Relaxed crystal structures

GeSbTe3 (R3m), relaxed in rev-vdW-DF2:
{"group": "R3m", "cell": {"a": 4.147, "c": 30.248}, "sites": [["Ge", "3a", 0, 0, 0], ["Sb", "3a", 0, 0, 0.2016], ["Te", "3a", 0, 0, 0.3837], ["Te", "3a", 0, 0, 0.6002], ["Te", "3a", 0, 0, 0.8074]]}

Ba2RhCu (P63/mmc), relaxed in rev-vdW-DF2:
{"group": "P6_3/mmc", "cell": {"a": 4.401, "c": 16.271}, "sites": [["Ba", "4f", "1/3", "2/3", 0.6267], ["Rh", "2c", "1/3", "2/3", 0.25], ["Cu", "2b", 0, 0, 0.25]]}

Sr2IrAl (R3m), relaxed in rev-vdW-DF2:
{"group": "R3m", "cell": {"a": 4.282, "c": 24.283}, "sites": [["Sr", "3a", 0, 0, 0], ["Sr", "3a", 0, 0, 0.1757], ["Ir", "3a", 0, 0, 0.4209], ["Al", "3a", 0, 0, 0.7545]]}

Sr4Te3 (R-3m), relaxed in rev-vdW-DF2:
{"group": "R-3m", "cell": {"a": 4.633, "c": 45.536}, "sites": [["Sr", "6c", 0, 0, 0.1289], ["Sr", "6c", 0, 0, 0.3759], ["Te", "3a", 0, 0, 0], ["Te", "6c", 0, 0, 0.2476]]}

BaRh (P63/mmc), relaxed in rev-vdW-DF2:
{"group": "P6_3/mmc", "cell": {"a": 4.432, "c": 16.004}, "sites": [["Ba", "4f", "1/3", "2/3", 0.626], ["Rh", "2c", "1/3", "2/3", 0.25], ["Rh", "2b", 0, 0, 0.25]]}

Ba2RhPd (P63/mmc), relaxed in rev-vdW-DF2:
{"group": "P6_3/mmc", "cell": {"a": 4.486, "c": 16.475}, "sites": [["Ba", "4f", "1/3", "2/3", 0.6282], ["Rh", "2c", "1/3", "2/3", 0.25], ["Pd", "2b", 0, 0, 0.25]]}

Sr4Te3 (Pm-3m), relaxed in rev-vdW-DF2:
{"group": "Pm-3m", "cell": {"a": 6.609}, "sites": [["Sr", "1b", 0.5, 0.5, 0.5], ["Sr", "3d", 0.5, 0, 0], ["Te", "3c", 0, 0.5, 0.5]]}
